Relaxed structures: PtSTe on WSSe

In the stack, the two sheets are strained by up to about 3% to share a cell.

The stack (Pt3S7Se4Te3W4), relaxed in r2SCAN+rVV10:
21
Lattice="6.4904 0 0 -3.2452 5.6209 0 0 0 23.6223" pbc="T T F"
S 0 1.873 7.003
S 3.245 1.874 7.004
S -1.623 4.684 7.003
S 1.623 4.684 7.003
W 0 0 8.53
W 3.246 0 8.53
W -1.623 2.811 8.53
W 1.622 2.81 8.53
Se -0.002 1.874 10.229
Se 3.246 1.874 10.231
Se -1.622 4.687 10.224
Se 1.623 4.681 10.227
Te 4.635 0.173 13.965
Te 1.395 2.045 13.964
Te -1.855 3.913 13.967
Pt 0.31 0.171 15.413
Pt 3.555 2.044 15.416
Pt 0.31 3.917 15.414
S 2.473 0.169 16.625
S -0.771 2.044 16.625
S 2.473 3.918 16.625
